Relaxed point defects in LaAs2 (P21/c)

Each is one defect in a periodic cell, named by the atoms that it adds and removes. Nearby atoms may have rearranged, and its site needn't be the most stable one. Unless it was free, the lattice is the bulk crystal's, which may come from another functional.

La in place of one As atom (As31La17, charge +3, atomic moments summing to 0.6 μB), loosely relaxed in r2SCAN+rVV10:
48
Lattice="8.4776 -6.9361 0.0021 -8.4776 -6.9361 -0.0021 -1.183 -6.9361 -10.2399" pbc="T T T"
As -2.549 -12.989 -9.761
As 1.711 -12.96 -9.787
As 5.945 -13.035 -9.763
As -6.752 -13.031 -9.742
La -1.936 -15.999 -8.916
La -1.977 -9.122 -8.898
La 2.187 -16.018 -8.818
La 2.311 -9.137 -8.837
As 0.248 -18.407 -8.491
As -3.966 -11.403 -8.53
As 0.271 -11.396 -8.541
As 4.614 -11.414 -8.45
As 0.143 -8.053 -6.925
As -4.157 -7.996 -6.899
As -4.003 -15.073 -6.701
As 0.095 -14.999 -6.716
La -6.067 -12.638 -6.67
La -1.868 -12.6 -6.593
La 2.271 -12.607 -6.634
La -1.913 -5.919 -6.626
As -5.595 -9.588 -5.696
As -1.358 -9.59 -5.695
As 2.715 -9.547 -5.649
La 6.737 -9.696 -4.959
As 4.274 -11.225 -4.656
As -4.021 -11.28 -4.633
As 0.169 -11.289 -4.604
As 0.442 -4.569 -4.633
La 0.981 -15.039 -3.68
La -3.472 -8.278 -3.73
La 0.614 -8.194 -3.695
La 4.54 -7.938 -3.539
As -1.329 -5.791 -3.474
As -1.272 -12.941 -3.41
As 3.043 -12.846 -3.357
As 2.78 -5.646 -3.392
As 6.945 -9.283 -1.917
As -5.642 -9.376 -1.739
As -1.441 -9.355 -1.74
As 2.663 -9.353 -1.715
La 0.777 -11.734 -1.436
La -3.419 -11.649 -1.401
La -3.475 -4.718 -1.42
La 0.736 -4.667 -1.38
As -7.081 -7.791 -0.518
As -2.908 -7.754 -0.545
As 1.314 -7.689 -0.531
As 5.537 -7.75 -0.543

La in place of one As atom (As31La17, charge -1, atomic moments summing to 0.5 μB), loosely relaxed in r2SCAN+rVV10:
48
Lattice="8.4776 -6.9361 0.0021 -8.4776 -6.9361 -0.0021 -1.183 -6.9361 -10.2399" pbc="T T T"
As -2.728 -12.846 -9.751
As -6.485 -13.19 -9.728
As 1.812 -12.968 -9.723
As 6.069 -13.016 -9.656
La -2.106 -15.798 -9.318
La -1.953 -9.14 -8.87
La 2.319 -9.171 -8.756
La 2.123 -16.008 -8.72
As 0.283 -11.428 -8.536
As -0.101 -18.093 -8.375
As 4.635 -11.371 -8.43
As -4.039 -11.289 -8.401
As -4.078 -14.729 -6.855
As 0.167 -8.07 -6.896
As -4.166 -8.031 -6.85
As 0.159 -14.702 -6.718
La -6.285 -12.481 -6.558
La -1.88 -12.522 -6.55
La 2.353 -12.548 -6.541
La -1.935 -6.042 -6.468
La -1.805 -16.751 -6.322
As -5.579 -9.593 -5.583
As -1.325 -9.571 -5.625
As 3.044 -9.523 -5.623
As -4.031 -11.307 -4.589
As 0.253 -11.302 -4.595
As 4.472 -11.305 -4.583
As -0.017 -4.368 -4.513
La 0.842 -15.19 -3.679
La 0.762 -8.29 -3.674
La -3.463 -8.322 -3.586
La 4.912 -8.106 -3.63
As 2.988 -12.962 -3.354
As -1.175 -12.906 -3.376
As -1.275 -6.056 -3.271
As 2.984 -5.893 -3.314
As -1.286 -9.554 -1.855
As -1.437 -2.345 -1.791
As -5.637 -9.493 -1.717
As 2.832 -9.361 -1.712
La -3.468 -4.652 -1.491
La 0.88 -11.763 -1.379
La -3.339 -11.715 -1.421
La 0.785 -4.802 -1.417
As -6.981 -7.828 -0.48
As 1.466 -7.72 -0.542
As -3.307 -7.485 -0.495
As 5.593 -7.75 -0.44

As in place of one La atom (As33La15, charge +2), loosely relaxed in r2SCAN+rVV10:
48
Lattice="8.4776 -6.9361 0.0021 -8.4776 -6.9361 -0.0021 -1.183 -6.9361 -10.2399" pbc="T T T"
As 5.966 -13.091 -9.834
As -6.875 -13.062 -9.654
As -2.56 -12.976 -9.715
As 1.722 -12.959 -9.707
La -2.017 -15.981 -8.907
La 2.317 -9.163 -8.938
La 2.258 -15.988 -8.796
La -1.981 -9.054 -8.756
As 0.185 -18.265 -8.588
As 4.619 -11.562 -8.452
As -3.975 -11.381 -8.452
As 0.271 -11.429 -8.458
As 6.701 -11.805 -7.019
As -4.202 -14.914 -6.878
As 0.017 -14.923 -6.874
As -4.2 -8.002 -6.836
As 0.508 -8.248 -6.628
La -6.182 -12.562 -6.544
La -1.948 -12.577 -6.536
La 2.383 -12.581 -6.495
As 2.621 -9.479 -5.82
As -1.371 -16.576 -5.668
As -5.68 -9.582 -5.659
As -1.308 -9.598 -5.623
As -4.118 -11.26 -4.621
As 0.188 -11.296 -4.56
As 0.219 -4.327 -4.572
As 4.778 -11.548 -4.41
La -3.509 -8.191 -3.797
La 0.755 -15.191 -3.676
La 4.9 -8.313 -3.733
La 0.642 -8.173 -3.59
As -1.284 -12.901 -3.394
As 2.975 -12.852 -3.395
As 2.933 -5.928 -3.377
As -1.489 -5.744 -3.446
As -5.679 -9.372 -1.777
As -1.511 -9.351 -1.745
As 2.744 -9.331 -1.713
As -1.47 -2.443 -1.73
La -3.445 -11.728 -1.487
La 0.768 -11.717 -1.462
La 0.75 -4.72 -1.379
La -3.527 -4.724 -1.301
As 5.544 -7.793 -0.556
As -7.164 -7.816 -0.537
As -2.928 -7.724 -0.549
As 1.351 -7.707 -0.498

As in place of one La atom (As33La15, charge -2), loosely relaxed in r2SCAN+rVV10:
48
Lattice="8.4776 -6.9361 0.0021 -8.4776 -6.9361 -0.0021 -1.183 -6.9361 -10.2399" pbc="T T T"
As -6.689 -13.011 -9.737
As -2.506 -13.048 -9.698
As 1.733 -13.007 -9.716
As 6.011 -12.935 -9.727
La -1.963 -9.151 -8.811
La 2.274 -9.078 -8.797
La -1.949 -16.048 -8.742
La 2.334 -15.982 -8.733
As 0.344 -18.339 -8.574
As 4.442 -11.341 -8.624
As -3.961 -11.437 -8.486
As 0.291 -11.426 -8.479
As -2.068 -6.295 -7.216
As -4.165 -14.853 -6.856
As 0.124 -14.832 -6.814
As -3.953 -7.883 -6.842
As -0.035 -7.893 -6.826
La 2.434 -12.548 -6.557
La -1.92 -12.561 -6.501
La -6.223 -12.544 -6.549
As -1.274 -16.492 -5.622
As -1.406 -9.577 -5.622
As 2.874 -9.52 -5.606
As -5.843 -9.698 -5.545
As 4.468 -11.273 -4.644
As -4.198 -11.246 -4.596
As 0.243 -11.215 -4.611
As 0.311 -4.255 -4.582
La -3.527 -8.215 -3.771
La 4.993 -8.261 -3.705
La 0.72 -15.158 -3.644
La 0.689 -8.21 -3.641
As -1.237 -12.772 -3.358
As 2.959 -12.815 -3.414
As -1.3 -5.929 -3.356
As 2.942 -6.014 -3.326
As -5.687 -9.353 -1.715
As -1.473 -9.404 -1.727
As 2.847 -9.346 -1.705
As -1.462 -2.425 -1.715
La -3.518 -11.667 -1.481
La -3.408 -4.802 -1.454
La 0.764 -4.796 -1.454
La 0.846 -11.657 -1.411
As -7.109 -7.76 -0.473
As -2.887 -7.803 -0.498
As 1.364 -7.802 -0.454
As 5.636 -7.738 -0.452

As in place of one La atom (As33La15, charge -4), loosely relaxed in r2SCAN+rVV10:
48
Lattice="8.4776 -6.9361 0.0021 -8.4776 -6.9361 -0.0021 -1.183 -6.9361 -10.2399" pbc="T T T"
As 6.198 -13.18 -9.977
As -6.758 -13.002 -9.766
As -2.487 -13.062 -9.701
As 1.725 -12.986 -9.681
La 2.314 -15.98 -8.757
La -2.027 -16.091 -8.709
La -1.965 -9.051 -8.747
La 2.171 -9.008 -8.72
As 0.349 -18.309 -8.579
As 4.117 -11.083 -8.599
As -3.953 -11.432 -8.483
As 0.228 -11.403 -8.475
As 5.722 -12.636 -7.604
As -4.105 -7.806 -6.853
As 0.097 -14.862 -6.812
As -4.189 -14.801 -6.798
As -0.028 -7.825 -6.805
La 2.383 -12.484 -6.564
La -1.933 -12.56 -6.505
La -6.251 -12.522 -6.528
As -1.303 -16.505 -5.603
As -5.69 -9.678 -5.565
As -1.342 -9.528 -5.624
As 2.872 -9.466 -5.532
As 4.477 -11.232 -4.666
As -4.151 -11.303 -4.585
As 0.228 -11.231 -4.621
As 0.225 -4.331 -4.56
La -3.501 -8.249 -3.783
La 5.016 -8.256 -3.674
La 0.726 -8.194 -3.652
La 0.785 -15.247 -3.633
As -1.198 -12.841 -3.391
As 3.017 -12.829 -3.413
As 2.972 -6.023 -3.298
As -1.261 -5.922 -3.318
As -1.415 -2.553 -1.764
As -5.577 -9.429 -1.697
As -1.446 -9.409 -1.719
As 2.844 -9.344 -1.687
La 0.873 -11.679 -1.461
La -3.416 -11.728 -1.398
La -3.402 -4.821 -1.436
La 0.815 -4.792 -1.42
As -7.194 -7.777 -0.533
As -2.887 -7.817 -0.482
As 5.678 -7.828 -0.533
As 1.343 -7.814 -0.433

As in place of one La atom (As33La15, charge +1, atomic moments summing to 0.5 μB), relaxed in r2SCAN+rVV10:
48
Lattice="8.4776 -6.9361 0.0021 -8.4776 -6.9361 -0.0021 -1.183 -6.9361 -10.2399" pbc="T T T"
As 5.958 -13.086 -9.833
As -6.858 -13.057 -9.665
As -2.564 -12.989 -9.72
As 1.745 -12.973 -9.701
La -2.017 -15.98 -8.891
La 2.283 -9.145 -8.862
La 2.27 -16.007 -8.786
La -1.975 -9.052 -8.758
As 0.185 -18.273 -8.579
As -3.986 -11.395 -8.484
As 0.276 -11.435 -8.46
As 4.619 -11.557 -8.448
As 6.718 -11.819 -6.987
As -4.192 -14.923 -6.865
As 0.004 -14.946 -6.851
As -4.189 -8 -6.831
As 0.29 -8.114 -6.722
La -6.186 -12.569 -6.531
La -1.948 -12.571 -6.549
La 2.357 -12.604 -6.528
As -5.656 -9.584 -5.652
As 2.75 -9.554 -5.721
As -1.379 -16.613 -5.636
As -1.328 -9.581 -5.631
As -4.091 -11.252 -4.621
As 0.196 -11.281 -4.571
As 4.401 -11.289 -4.584
As 0.206 -4.391 -4.548
La -3.476 -8.154 -3.797
La 0.758 -15.225 -3.682
La 4.912 -8.272 -3.717
La 0.688 -8.193 -3.631
As -1.267 -12.898 -3.413
As 2.921 -12.831 -3.407
As 2.953 -5.904 -3.382
As -1.286 -5.875 -3.299
As -5.652 -9.356 -1.765
As -1.491 -9.344 -1.744
As 2.771 -9.348 -1.706
As -1.469 -2.446 -1.739
La -3.434 -11.716 -1.483
La 0.756 -11.719 -1.46
La -3.483 -4.753 -1.403
La 0.777 -4.747 -1.379
As 5.541 -7.793 -0.557
As -7.154 -7.815 -0.537
As -2.937 -7.746 -0.536
As 1.376 -7.735 -0.489

As in place of one La atom (As33La15, charge -3, atomic moments summing to 0.5 μB), loosely relaxed in r2SCAN+rVV10:
48
Lattice="8.4776 -6.9361 0.0021 -8.4776 -6.9361 -0.0021 -1.183 -6.9361 -10.2399" pbc="T T T"
As 6.21 -13.188 -9.983
As -6.771 -13.017 -9.759
As -2.497 -13.055 -9.695
As 1.729 -12.993 -9.679
La 2.284 -15.995 -8.774
La -1.954 -9.067 -8.754
La -2.019 -16.096 -8.708
La 2.17 -9.015 -8.72
As 0.301 -18.334 -8.581
As 4.126 -11.13 -8.591
As -3.967 -11.427 -8.483
As 0.244 -11.406 -8.467
As 5.756 -12.629 -7.603
As 0.096 -14.866 -6.81
As -4.191 -14.818 -6.799
As -4.138 -7.883 -6.823
As -0.026 -7.837 -6.805
La -1.928 -12.563 -6.515
La -6.245 -12.536 -6.532
La 2.369 -12.499 -6.539
As -1.318 -16.497 -5.605
As -5.695 -9.656 -5.591
As -1.348 -9.531 -5.621
As 2.877 -9.475 -5.531
As 4.49 -11.236 -4.664
As -4.12 -11.286 -4.599
As 0.221 -11.225 -4.618
As 0.206 -4.313 -4.57
La -3.471 -8.235 -3.744
La 0.726 -8.192 -3.664
La 5.024 -8.25 -3.675
La 0.772 -15.226 -3.635
As -1.208 -12.831 -3.392
As 3.033 -12.823 -3.409
As 2.984 -5.981 -3.331
As -1.25 -5.907 -3.322
As -1.416 -2.542 -1.752
As -5.577 -9.422 -1.702
As -1.431 -9.402 -1.706
As 2.831 -9.322 -1.696
La 0.881 -11.679 -1.478
La -3.411 -11.726 -1.398
La -3.407 -4.81 -1.428
La 0.82 -4.778 -1.414
As -7.185 -7.781 -0.54
As -2.882 -7.815 -0.474
As 5.669 -7.821 -0.525
As 1.332 -7.794 -0.443
